Relaxed structures from a DFT study of Mn at the coherent interface of Rh(111) with Ru(0001)

They can include metastable forms and reference structures, such as a clean host or a free molecule. Learned potentials proposed many of the starting structures, and made any amorphous part.

A periodic cell (MnRh83Ru48, net moment 2.6 μB), relaxed in r2SCAN with the first 24 atoms held:
132
Lattice="8.0618 4.6545 0 -8.0618 4.6545 0 1.3436 -0.7757 23.9322" pbc="T T T"
Ru -1.354 2.332 19.419
Ru 1.334 2.332 19.419
Ru 4.021 2.332 19.419
Ru -5.385 4.658 19.419
Ru -2.697 4.659 19.419
Ru -0.01 4.659 19.419
Ru 2.677 4.659 19.419
Ru 5.365 4.659 19.419
Ru 8.052 4.659 19.419
Ru -1.354 6.986 19.419
Ru 1.334 6.986 19.419
Ru 4.021 6.986 19.419
Rh -0.01 1.556 21.583
Rh 2.678 1.556 21.583
Rh -6.728 3.884 21.583
Rh -4.041 3.883 21.583
Rh -1.354 3.883 21.583
Rh 1.334 3.883 21.583
Rh 4.021 3.883 21.583
Rh 6.708 3.884 21.583
Rh -2.697 6.21 21.583
Rh -0.01 6.21 21.583
Rh 2.677 6.21 21.583
Rh 5.365 6.21 21.583
Rh 1.334 0.779 2.076
Rh -2.697 3.107 2.077
Rh -0.01 3.106 2.071
Rh 2.677 3.107 2.073
Rh 5.364 3.108 2.077
Rh -4.041 5.434 2.072
Rh -1.354 5.434 2.071
Rh 1.332 5.433 2.076
Rh 4.02 5.434 2.071
Rh 6.708 5.434 2.071
Rh -0.01 7.761 2.073
Rh 2.677 7.76 2.071
Rh -4.04 2.332 4.268
Rh -1.355 2.333 4.268
Rh 1.331 2.334 4.269
Rh 4.019 2.328 4.269
Rh -5.39 4.662 4.258
Rh -2.698 4.658 4.268
Rh -0.005 4.662 4.258
Rh 2.681 4.66 4.268
Rh 5.364 4.654 4.258
Rh 8.048 4.66 4.268
Rh -1.352 6.983 4.269
Rh 1.336 6.989 4.269
Rh -2.698 1.56 6.46
Rh -0.014 1.56 6.466
Rh 2.675 1.556 6.462
Rh -6.728 3.888 6.462
Rh -4.039 3.884 6.46
Rh -1.356 3.883 6.46
Rh 1.333 3.887 6.462
Rh 4.023 3.884 6.462
Rh 6.705 3.884 6.462
Rh -2.697 6.207 6.465
Rh -0.008 6.21 6.462
Rh 2.681 6.214 6.466
Rh -1.356 0.787 8.652
Rh 1.335 0.779 8.652
Rh -5.376 3.106 8.652
Mn -2.697 3.107 8.653
Rh -0.017 3.106 8.651
Rh 2.678 3.106 8.654
Rh 5.365 3.107 8.652
Rh -4.036 5.427 8.651
Rh -1.358 5.427 8.651
Rh 1.334 5.433 8.652
Rh 4.024 5.441 8.652
Rh -0.01 7.761 8.654
Rh -0.008 0.004 10.883
Rh -1.349 2.327 10.885
Rh 1.334 2.328 10.883
Rh 4.022 2.332 10.883
Rh -5.381 4.655 10.879
Rh -2.698 4.664 10.885
Rh -0.015 4.655 10.879
Rh 2.674 4.658 10.883
Rh 5.364 4.663 10.88
Rh -1.356 6.987 10.883
Rh 1.333 6.982 10.883
Rh 4.016 6.982 10.885
Ru 2.681 1.558 13.049
Ru -6.725 3.886 13.048
Ru 1.334 3.887 13.049
Ru 4.023 3.888 13.048
Ru 6.71 3.888 13.048
Ru -0.01 6.213 13.049
Ru -2.695 1.558 13.053
Ru -0.009 1.56 13.053
Ru -4.04 3.888 13.053
Ru -1.351 3.888 13.053
Ru -2.695 6.212 13.053
Ru 2.68 6.215 13.053
Ru -0.008 0.005 15.162
Ru -4.04 2.333 15.166
Ru -1.353 2.333 15.166
Ru 1.335 2.332 15.162
Ru 4.022 2.334 15.162
Ru -5.383 4.66 15.164
Ru -2.696 4.659 15.166
Ru -0.01 4.66 15.164
Ru 2.678 4.659 15.162
Ru 5.365 4.661 15.164
Ru -1.353 6.988 15.162
Ru 1.334 6.987 15.162
Ru -2.696 1.559 17.303
Ru -0.008 1.559 17.304
Ru 2.678 1.56 17.303
Ru -6.727 3.886 17.303
Ru -4.04 3.887 17.303
Ru -1.352 3.887 17.303
Ru 1.335 3.886 17.303
Ru 4.022 3.886 17.303
Ru 6.71 3.886 17.303
Ru -2.696 6.214 17.304
Ru -0.008 6.214 17.303
Ru 2.678 6.214 17.304
Rh -1.354 0.782 23.815
Rh 1.334 0.781 23.815
Rh 4.02 0.782 23.814
Rh -5.385 3.109 23.814
Rh -2.698 3.109 23.815
Rh -0.011 3.109 23.815
Rh 2.677 3.109 23.814
Rh 5.364 3.108 23.814
Rh 8.051 3.108 23.814
Rh -1.355 5.437 23.816
Rh 1.333 5.436 23.814
Rh 4.02 5.436 23.815

A periodic cell (MnRh83Ru48, net moment 2.1 μB), relaxed in r2SCAN with the first 24 atoms held:
132
Lattice="8.0618 4.6545 0 -8.0618 4.6545 0 1.3436 -0.7757 23.9322" pbc="T T T"
Ru -1.354 2.332 19.419
Ru 1.334 2.332 19.419
Ru 4.021 2.332 19.419
Ru -5.385 4.658 19.419
Ru -2.697 4.659 19.419
Ru -0.01 4.659 19.419
Ru 2.677 4.659 19.419
Ru 5.365 4.659 19.419
Ru 8.052 4.659 19.419
Ru -1.354 6.986 19.419
Ru 1.334 6.986 19.419
Ru 4.021 6.986 19.419
Rh -0.01 1.556 21.583
Rh 2.678 1.556 21.583
Rh -6.728 3.884 21.583
Rh -4.041 3.883 21.583
Rh -1.354 3.883 21.583
Rh 1.334 3.883 21.583
Rh 4.021 3.883 21.583
Rh 6.708 3.884 21.583
Rh -2.697 6.21 21.583
Rh -0.01 6.21 21.583
Rh 2.677 6.21 21.583
Rh 5.365 6.21 21.583
Rh 1.334 0.778 2.074
Rh -2.697 3.106 2.074
Rh -0.011 3.106 2.074
Rh 2.677 3.106 2.074
Rh 5.365 3.106 2.074
Rh -4.041 5.433 2.074
Rh -1.354 5.434 2.075
Rh 1.333 5.433 2.074
Rh 4.021 5.433 2.075
Rh 6.708 5.434 2.074
Rh -0.01 7.761 2.074
Rh 2.678 7.761 2.074
Rh -1.354 2.332 4.269
Rh 1.334 2.331 4.266
Rh 4.021 2.332 4.268
Rh -5.384 4.659 4.269
Rh -2.697 4.659 4.266
Rh -0.01 4.659 4.266
Rh 2.677 4.659 4.269
Rh 5.364 4.659 4.266
Rh 8.052 4.659 4.266
Rh -1.354 6.987 4.27
Rh 1.334 6.986 4.267
Rh 4.021 6.986 4.266
Rh -2.696 1.558 6.461
Rh -0.011 1.558 6.461
Rh 2.675 1.559 6.463
Rh -4.044 3.886 6.454
Rh -1.354 3.883 6.461
Rh 1.337 3.886 6.454
Rh 4.024 3.885 6.463
Rh 6.708 3.881 6.454
Rh -2.698 6.208 6.463
Rh -0.009 6.208 6.463
Rh 2.679 6.213 6.463
Rh 1.331 8.54 6.463
Rh -1.353 0.781 8.657
Rh 1.332 0.78 8.656
Rh -5.383 3.108 8.654
Rh -2.695 3.105 8.658
Rh -0.011 3.105 8.657
Rh 2.678 3.108 8.654
Rh 5.368 3.105 8.653
Rh -4.041 5.432 8.654
Rh -1.353 5.43 8.656
Rh 1.336 5.432 8.654
Rh 4.024 5.434 8.656
Rh -0.011 7.759 8.654
Mn -1.354 2.332 10.841
Rh -0.013 0.012 10.884
Rh -4.032 2.331 10.884
Rh 1.324 2.331 10.883
Rh 4.021 2.332 10.884
Rh -5.385 4.659 10.887
Rh -2.693 4.651 10.883
Rh -0.015 4.652 10.884
Rh 2.677 4.659 10.886
Rh 5.368 4.667 10.883
Rh -1.354 6.986 10.886
Rh 1.333 6.987 10.884
Ru 2.679 1.561 13.049
Ru -6.727 3.886 13.049
Ru -4.033 3.884 13.043
Ru 1.329 3.884 13.043
Ru 4.024 3.887 13.049
Ru 6.71 3.894 13.044
Ru -2.696 6.214 13.049
Ru -0.007 6.214 13.049
Ru 2.679 6.215 13.049
Ru -2.69 1.562 13.056
Ru -0.013 1.562 13.056
Ru -1.352 3.881 13.057
Ru -4.042 2.335 15.168
Ru -1.353 2.333 15.157
Ru 1.336 2.335 15.167
Ru 4.022 2.333 15.164
Ru -5.383 4.659 15.162
Ru -2.699 4.66 15.167
Ru -0.007 4.66 15.167
Ru 2.677 4.66 15.162
Ru 5.367 4.658 15.167
Ru 8.052 4.658 15.167
Ru -1.353 6.988 15.161
Ru 1.334 6.988 15.164
Ru -2.695 1.559 17.303
Ru -0.009 1.559 17.304
Ru 2.68 1.558 17.305
Ru -6.725 3.885 17.305
Ru -4.039 3.886 17.3
Ru -1.352 3.886 17.304
Ru 1.335 3.886 17.3
Ru 4.021 3.886 17.305
Ru 6.71 3.886 17.301
Ru -2.696 6.215 17.305
Ru -0.009 6.215 17.305
Ru 2.677 6.213 17.305
Rh -1.354 0.781 23.813
Rh 1.333 0.781 23.814
Rh 4.02 0.781 23.815
Rh -5.385 3.109 23.815
Rh -2.698 3.109 23.815
Rh -0.011 3.109 23.814
Rh 2.676 3.109 23.815
Rh 5.364 3.108 23.815
Rh 8.051 3.108 23.814
Rh -1.354 5.436 23.816
Rh 1.333 5.436 23.815
Rh 4.02 5.436 23.815

A slab (MnRh83Ru48, net moment 2.4 μB), relaxed in r2SCAN with the first 24 atoms held:
132
Lattice="8.0618 4.6545 0 -8.0618 4.6545 0 0 0 34.64" pbc="T T F"
Ru -0.002 0.003 12.831
Ru -4.033 2.33 12.831
Ru -1.346 2.33 12.831
Ru 1.341 2.33 12.831
Ru 4.029 2.33 12.831
Ru -5.377 4.657 12.831
Ru -2.689 4.657 12.831
Ru -0.002 4.657 12.831
Ru 2.685 4.657 12.831
Ru 5.372 4.657 12.831
Ru -1.346 6.984 12.831
Ru 1.341 6.984 12.831
Rh -2.69 1.555 14.995
Rh -0.002 1.554 14.995
Rh 2.685 1.555 14.995
Rh -6.721 3.882 14.995
Rh -4.033 3.881 14.995
Rh -1.346 3.881 14.995
Rh 1.341 3.881 14.995
Rh 4.029 3.881 14.995
Rh 6.716 3.882 14.995
Rh -2.689 6.209 14.995
Rh -0.002 6.209 14.995
Rh 2.685 6.209 14.995
Ru -2.687 1.555 6.505
Ru -0.001 1.555 6.505
Ru 2.687 1.555 6.505
Ru -6.718 3.882 6.505
Ru -4.031 3.882 6.505
Ru -1.344 3.882 6.505
Ru 1.343 3.882 6.505
Ru 4.03 3.882 6.505
Ru 6.718 3.882 6.505
Ru -2.688 6.21 6.505
Ru 0 6.21 6.505
Ru 2.687 6.21 6.505
Ru -0.001 0.003 8.566
Ru -4.032 2.33 8.566
Ru -1.345 2.33 8.566
Ru 1.342 2.33 8.566
Ru 4.03 2.33 8.566
Ru -5.376 4.658 8.566
Ru -2.689 4.658 8.566
Ru -0.001 4.658 8.566
Ru 2.686 4.658 8.566
Ru 5.373 4.658 8.566
Ru -1.345 6.985 8.566
Ru 1.342 6.985 8.566
Ru -2.69 1.554 10.712
Ru -0.003 1.554 10.712
Ru 2.684 1.554 10.712
Ru -6.721 3.881 10.712
Ru -4.034 3.881 10.712
Ru -1.346 3.881 10.712
Ru 1.341 3.881 10.712
Ru 4.028 3.881 10.712
Ru 6.715 3.881 10.712
Ru -2.69 6.208 10.712
Ru -0.003 6.208 10.712
Ru 2.684 6.208 10.712
Rh -1.346 0.779 17.224
Rh 1.341 0.778 17.224
Rh -5.377 3.106 17.224
Rh -2.69 3.105 17.224
Rh -0.003 3.105 17.224
Rh 2.685 3.106 17.224
Rh 5.372 3.105 17.224
Rh -4.034 5.433 17.223
Rh -1.346 5.433 17.224
Rh 1.342 5.433 17.224
Rh 4.028 5.432 17.224
Rh -0.003 7.76 17.224
Rh -0.003 0.002 19.414
Rh -1.348 2.329 19.419
Rh 1.34 2.328 19.414
Rh 4.027 2.329 19.417
Rh -5.376 4.654 19.421
Rh -2.691 4.657 19.414
Rh -0.005 4.657 19.414
Rh 2.68 4.654 19.421
Rh 5.369 4.656 19.414
Rh -1.348 6.986 19.421
Rh 1.339 6.983 19.417
Rh 4.026 6.982 19.414
Rh -2.691 1.553 21.613
Rh -0.007 1.553 21.612
Rh 2.679 1.555 21.612
Rh -4.041 3.882 21.605
Rh -1.349 3.877 21.612
Rh 1.342 3.882 21.605
Rh 4.029 3.88 21.612
Rh -2.693 6.204 21.612
Rh -0.005 6.204 21.612
Rh 2.684 6.209 21.612
Rh -1.349 8.529 21.605
Rh 1.335 8.535 21.612
Rh 1.331 0.779 23.82
Rh -2.695 3.104 23.813
Rh -0.006 3.103 23.813
Rh 2.681 3.104 23.819
Rh 5.368 3.102 23.819
Rh -4.039 5.431 23.819
Rh -1.35 5.423 23.82
Rh 1.338 5.431 23.819
Rh 4.03 5.434 23.82
Rh 6.712 5.429 23.813
Rh -0.007 7.756 23.819
Rh 2.679 7.759 23.819
Rh -0.014 0.011 25.997
Rh -4.024 2.329 25.996
Mn -1.35 2.327 26.008
Rh 1.324 2.329 25.996
Rh 4.024 2.327 25.994
Rh -2.688 4.642 25.997
Rh -0.012 4.642 25.996
Rh -5.383 4.656 25.992
Rh 2.683 4.656 25.992
Rh 5.376 4.666 25.996
Rh -1.35 6.979 25.992
Rh 1.337 6.982 25.994
Rh -2.691 1.553 28.142
Rh -0.014 1.554 28.143
Rh 2.68 1.551 28.142
Rh -4.036 3.875 28.141
Rh -1.352 3.871 28.143
Rh 1.331 3.875 28.142
Rh 4.022 3.876 28.142
Rh 6.709 3.882 28.141
Rh -2.697 6.207 28.142
Rh -0.007 6.206 28.142
Rh 2.677 6.206 28.142
Rh 1.336 8.53 28.142

A slab (MnRh83Ru48, net moment 0.9 μB), relaxed in r2SCAN with the first 24 atoms held:
132
Lattice="8.0618 4.6545 0 -8.0618 4.6545 0 0 0 34.64" pbc="T T F"
Ru -0.002 0.003 12.831
Ru -4.033 2.33 12.831
Ru -1.346 2.33 12.831
Ru 1.341 2.33 12.831
Ru 4.029 2.33 12.831
Ru -5.377 4.657 12.831
Ru -2.689 4.657 12.831
Ru -0.002 4.657 12.831
Ru 2.685 4.657 12.831
Ru 5.372 4.657 12.831
Ru -1.346 6.984 12.831
Ru 1.341 6.984 12.831
Rh -2.69 1.555 14.995
Rh -0.002 1.554 14.995
Rh 2.685 1.555 14.995
Rh -6.721 3.882 14.995
Rh -4.033 3.881 14.995
Rh -1.346 3.881 14.995
Rh 1.341 3.881 14.995
Rh 4.029 3.881 14.995
Rh 6.716 3.882 14.995
Rh -2.689 6.209 14.995
Rh -0.002 6.209 14.995
Rh 2.685 6.209 14.995
Ru -2.688 1.555 6.505
Ru 0 1.555 6.505
Ru 2.687 1.555 6.505
Ru -6.719 3.882 6.505
Ru -4.031 3.882 6.505
Ru -1.344 3.882 6.505
Ru 1.343 3.882 6.505
Ru 4.031 3.882 6.505
Ru 6.718 3.882 6.505
Ru -2.688 6.21 6.505
Ru 0 6.21 6.505
Ru 2.687 6.21 6.505
Ru -0.001 0.003 8.566
Ru -4.032 2.33 8.566
Ru -1.345 2.33 8.566
Ru 1.342 2.33 8.566
Ru 4.03 2.33 8.566
Ru -5.376 4.658 8.566
Ru -2.689 4.658 8.566
Ru -0.001 4.658 8.565
Ru 2.686 4.658 8.566
Ru 5.373 4.658 8.566
Ru -1.345 6.985 8.566
Ru 1.342 6.985 8.566
Ru -2.69 1.554 10.712
Ru -0.003 1.554 10.712
Ru 2.684 1.554 10.712
Ru -6.721 3.881 10.712
Ru -4.034 3.881 10.712
Ru -1.346 3.881 10.712
Ru 1.341 3.881 10.711
Ru 4.028 3.881 10.712
Ru 6.715 3.881 10.712
Ru -2.69 6.208 10.712
Ru -0.003 6.208 10.712
Ru 2.684 6.208 10.712
Rh -1.346 0.778 17.223
Rh 1.341 0.778 17.223
Rh -5.377 3.105 17.225
Rh -2.69 3.105 17.224
Rh -0.003 3.105 17.223
Rh 2.684 3.105 17.224
Rh 5.372 3.106 17.225
Rh -4.034 5.433 17.225
Rh -1.346 5.433 17.225
Rh 1.341 5.433 17.225
Rh 4.028 5.433 17.225
Rh -0.003 7.761 17.224
Rh -0.004 0.003 19.417
Rh -4.035 2.329 19.416
Rh -1.347 2.329 19.417
Rh 1.338 2.328 19.417
Rh 4.026 2.329 19.416
Rh -5.377 4.655 19.419
Rh -2.691 4.656 19.416
Rh -0.004 4.658 19.419
Rh 2.683 4.656 19.416
Rh 5.369 4.655 19.419
Rh -1.348 6.984 19.416
Rh 1.339 6.984 19.416
Rh -0.005 1.553 21.619
Rh 2.681 1.551 21.61
Rh -6.723 3.882 21.61
Rh -4.034 3.879 21.615
Rh -1.347 3.88 21.61
Rh 1.337 3.88 21.61
Rh 4.024 3.879 21.615
Rh 6.712 3.882 21.61
Rh -2.692 6.207 21.609
Rh -0.005 6.21 21.615
Rh 2.682 6.207 21.609
Rh 5.37 6.206 21.61
Rh 1.336 0.777 23.822
Rh -2.7 3.107 23.801
Rh -0.007 3.103 23.822
Rh 2.687 3.107 23.801
Rh 5.372 3.104 23.816
Rh -4.04 5.435 23.815
Rh -1.353 5.427 23.816
Rh 1.339 5.427 23.815
Rh 4.027 5.435 23.816
Rh 6.712 5.432 23.822
Rh -0.007 7.751 23.801
Rh 2.676 7.758 23.816
Rh -0.007 0.013 26.012
Rh -4.036 2.334 25.991
Rh -1.34 2.322 26.012
Rh 1.326 2.322 26.012
Rh 4.022 2.333 25.991
Rh -5.385 4.658 25.999
Rh -2.698 4.651 25.991
Rh -0.007 4.651 25.999
Rh 2.683 4.651 25.991
Rh 5.372 4.658 25.999
Rh -1.345 6.982 25.991
Rh 1.331 6.981 25.991
Rh -1.351 3.892 28.147
Rh 1.332 3.89 28.147
Rh 6.696 3.874 28.147
Rh -5.375 6.198 28.147
Rh 5.355 6.196 28.147
Rh 1.347 8.527 28.147
Rh -4.035 3.875 28.15
Rh 4.015 3.874 28.15
Rh -2.697 6.205 28.157
Rh -0.01 6.212 28.15
Rh 2.678 6.205 28.157
Mn -0.009 1.551 28.298

A slab (MnRh84Ru48, net moment 6.6 μB), relaxed in r2SCAN with the first 24 atoms held:
133
Lattice="8.0618 4.6545 0 -8.0618 4.6545 0 0 0 34.64" pbc="T T F"
Ru -0.002 0.003 12.831
Ru -4.033 2.33 12.831
Ru -1.346 2.33 12.831
Ru 1.341 2.33 12.831
Ru 4.029 2.33 12.831
Ru -5.377 4.657 12.831
Ru -2.689 4.657 12.831
Ru -0.002 4.657 12.831
Ru 2.685 4.657 12.831
Ru 5.372 4.657 12.831
Ru -1.346 6.984 12.831
Ru 1.341 6.984 12.831
Rh -2.69 1.555 14.995
Rh -0.002 1.554 14.995
Rh 2.685 1.555 14.995
Rh -6.721 3.882 14.995
Rh -4.033 3.881 14.995
Rh -1.346 3.881 14.995
Rh 1.341 3.881 14.995
Rh 4.029 3.881 14.995
Rh 6.716 3.882 14.995
Rh -2.689 6.209 14.995
Rh -0.002 6.209 14.995
Rh 2.685 6.209 14.995
Mn 0.001 0.006 4.505
Ru -2.69 1.556 6.5
Ru -0.001 1.61 6.486
Ru 2.689 1.556 6.501
Ru -6.671 3.854 6.485
Ru -4.04 3.877 6.502
Ru -1.336 3.878 6.502
Ru 1.334 3.877 6.502
Ru 4.038 3.876 6.502
Ru 6.67 3.854 6.485
Ru -2.689 6.219 6.502
Ru -0.001 6.207 6.5
Ru 2.687 6.219 6.502
Ru -0.002 0.003 8.557
Ru -4.035 2.331 8.562
Ru -1.351 2.333 8.574
Ru 1.348 2.333 8.574
Ru 4.032 2.331 8.562
Ru -5.371 4.661 8.574
Ru -2.689 4.657 8.564
Ru -0.002 4.655 8.561
Ru 2.686 4.657 8.564
Ru 5.367 4.661 8.573
Ru -1.345 6.977 8.573
Ru 1.341 6.978 8.574
Ru -2.689 1.553 10.714
Ru -0.003 1.552 10.705
Ru 2.684 1.553 10.715
Ru -6.722 3.881 10.705
Ru -4.033 3.881 10.711
Ru -1.346 3.882 10.711
Ru 1.341 3.882 10.711
Ru 4.027 3.88 10.711
Ru 6.716 3.881 10.705
Ru -2.691 6.208 10.711
Ru -0.003 6.209 10.714
Ru 2.685 6.208 10.711
Rh 1.338 0.775 17.224
Rh -2.692 3.102 17.224
Rh -0.005 3.103 17.224
Rh 2.682 3.102 17.224
Rh 5.369 3.102 17.225
Rh -4.037 5.429 17.224
Rh -1.349 5.43 17.224
Rh 1.338 5.43 17.224
Rh 4.026 5.429 17.224
Rh 6.713 5.43 17.224
Rh -0.005 7.757 17.224
Rh 2.682 7.756 17.224
Rh -1.353 2.323 19.417
Rh 1.335 2.323 19.417
Rh 4.022 2.323 19.417
Rh -5.383 4.65 19.417
Rh -2.696 4.65 19.417
Rh -0.009 4.65 19.417
Rh 2.678 4.65 19.417
Rh 5.365 4.651 19.417
Rh 8.053 4.65 19.417
Rh -1.353 6.977 19.417
Rh 1.335 6.977 19.417
Rh 4.022 6.978 19.417
Rh -0.012 1.545 21.611
Rh 2.675 1.545 21.611
Rh -4.043 3.872 21.612
Rh -1.355 3.872 21.612
Rh 1.332 3.872 21.612
Rh 4.019 3.872 21.612
Rh 6.707 3.872 21.611
Rh -2.699 6.199 21.612
Rh -0.012 6.2 21.611
Rh 2.675 6.199 21.612
Rh 5.363 6.199 21.611
Rh 1.332 8.527 21.611
Rh 1.329 0.767 23.816
Rh -2.702 3.094 23.816
Rh -0.014 3.094 23.817
Rh 2.673 3.094 23.816
Rh 5.36 3.094 23.817
Rh -4.045 5.421 23.816
Rh -1.358 5.421 23.816
Rh 1.329 5.421 23.817
Rh 4.016 5.421 23.817
Rh 6.704 5.421 23.817
Rh -0.014 7.748 23.817
Rh 2.673 7.748 23.817
Rh -1.358 2.317 25.994
Rh 1.329 2.317 25.994
Rh -5.389 4.645 25.994
Rh -2.702 4.645 25.994
Rh -0.014 4.645 25.995
Rh 2.673 4.645 25.994
Rh 5.36 4.645 25.994
Rh -4.045 6.972 25.995
Rh -1.358 6.972 25.994
Rh 1.329 6.972 25.994
Rh 4.016 6.972 25.995
Rh -0.014 9.299 25.994
Rh -0.018 1.539 28.147
Rh -4.049 3.867 28.147
Rh -1.362 3.867 28.147
Rh 1.326 3.867 28.147
Rh 4.013 3.867 28.148
Rh -5.392 6.194 28.148
Rh -2.705 6.194 28.148
Rh -0.018 6.194 28.147
Rh 2.669 6.194 28.147
Rh 5.356 6.194 28.147
Rh -1.362 8.521 28.147
Rh 1.326 8.521 28.147

A slab (MnRh84Ru48, net moment 6.7 μB), relaxed in r2SCAN with the first 24 atoms held:
133
Lattice="8.0618 4.6545 0 -8.0618 4.6545 0 0 0 34.64" pbc="T T F"
Ru -0.002 0.003 12.831
Ru -4.033 2.33 12.831
Ru -1.346 2.33 12.831
Ru 1.341 2.33 12.831
Ru 4.029 2.33 12.831
Ru -5.377 4.657 12.831
Ru -2.689 4.657 12.831
Ru -0.002 4.657 12.831
Ru 2.685 4.657 12.831
Ru 5.372 4.657 12.831
Ru -1.346 6.984 12.831
Ru 1.341 6.984 12.831
Rh -2.69 1.555 14.995
Rh -0.002 1.554 14.995
Rh 2.685 1.555 14.995
Rh -6.721 3.882 14.995
Rh -4.033 3.881 14.995
Rh -1.346 3.881 14.995
Rh 1.341 3.881 14.995
Rh 4.029 3.881 14.995
Rh 6.716 3.882 14.995
Rh -2.689 6.209 14.995
Rh -0.002 6.209 14.995
Rh 2.685 6.209 14.995
Mn -6.721 5.425 4.459
Ru -2.686 1.559 6.504
Ru -0.033 1.574 6.489
Ru 2.718 1.574 6.489
Ru -4.037 3.885 6.492
Ru -1.347 3.878 6.503
Ru 1.343 3.875 6.492
Ru 4.032 3.878 6.504
Ru 6.722 3.885 6.492
Ru -2.69 6.213 6.504
Ru 0.003 6.209 6.504
Ru 2.682 6.209 6.504
Ru 1.343 8.498 6.489
Ru -0.004 0.002 8.57
Ru -4.034 2.329 8.559
Ru -1.354 2.335 8.585
Ru 1.342 2.332 8.57
Ru 4.038 2.335 8.585
Ru -5.374 4.656 8.57
Ru -2.689 4.659 8.559
Ru -0.003 4.656 8.559
Ru 2.687 4.656 8.559
Ru 5.373 4.659 8.559
Ru -1.344 6.984 8.559
Ru 1.342 6.975 8.585
Ru -0.002 1.553 10.706
Ru 2.683 1.553 10.706
Ru -6.721 3.882 10.706
Ru -4.034 3.881 10.709
Ru -1.346 3.884 10.712
Ru 1.341 3.881 10.709
Ru 4.028 3.884 10.712
Ru 6.715 3.881 10.709
Ru -2.688 6.207 10.712
Ru -0.005 6.207 10.712
Ru 2.687 6.207 10.712
Ru 5.37 6.207 10.712
Rh 1.339 0.776 17.224
Rh -2.691 3.103 17.224
Rh -0.005 3.103 17.224
Rh 2.682 3.103 17.224
Rh 5.369 3.103 17.224
Rh -4.036 5.43 17.224
Rh -1.348 5.43 17.225
Rh 1.339 5.431 17.224
Rh 4.026 5.43 17.225
Rh 6.713 5.43 17.224
Rh -0.005 7.758 17.224
Rh 2.683 7.758 17.224
Rh -1.352 2.325 19.417
Rh 1.335 2.325 19.417
Rh 4.023 2.324 19.416
Rh -5.383 4.651 19.417
Rh -2.695 4.652 19.417
Rh -0.008 4.651 19.417
Rh 2.679 4.651 19.417
Rh 5.366 4.652 19.417
Rh 8.053 4.651 19.417
Rh -1.352 6.979 19.417
Rh 1.336 6.978 19.417
Rh 4.023 6.979 19.417
Rh -0.01 1.546 21.611
Rh 2.677 1.546 21.611
Rh -4.041 3.874 21.611
Rh -1.354 3.873 21.611
Rh 1.333 3.874 21.611
Rh 4.02 3.873 21.611
Rh 6.708 3.874 21.611
Rh -2.698 6.201 21.611
Rh -0.01 6.201 21.611
Rh 2.677 6.201 21.611
Rh 5.364 6.201 21.611
Rh 1.333 8.528 21.611
Rh 1.331 0.768 23.817
Rh -2.7 3.096 23.816
Rh -0.013 3.096 23.816
Rh 2.675 3.096 23.816
Rh 5.362 3.096 23.816
Rh -4.044 5.423 23.816
Rh -1.356 5.423 23.817
Rh 1.331 5.423 23.816
Rh 4.018 5.423 23.817
Rh 6.705 5.423 23.816
Rh -0.013 7.75 23.816
Rh 2.675 7.75 23.816
Rh -1.356 2.32 25.994
Rh 1.331 2.32 25.994
Rh 4.018 2.32 25.994
Rh -5.387 4.647 25.994
Rh -2.7 4.647 25.994
Rh -0.013 4.647 25.995
Rh 2.675 4.647 25.995
Rh 5.362 4.647 25.995
Rh 8.049 4.647 25.994
Rh -1.356 6.974 25.995
Rh 1.331 6.974 25.994
Rh 4.018 6.974 25.994
Rh -0.016 1.542 28.147
Rh 2.671 1.541 28.147
Rh -4.047 3.869 28.147
Rh -1.36 3.869 28.147
Rh 1.327 3.869 28.148
Rh 4.015 3.869 28.148
Rh 6.702 3.869 28.148
Rh -2.703 6.196 28.147
Rh -0.016 6.196 28.147
Rh 2.671 6.196 28.147
Rh 5.358 6.196 28.147
Rh 1.328 8.523 28.147
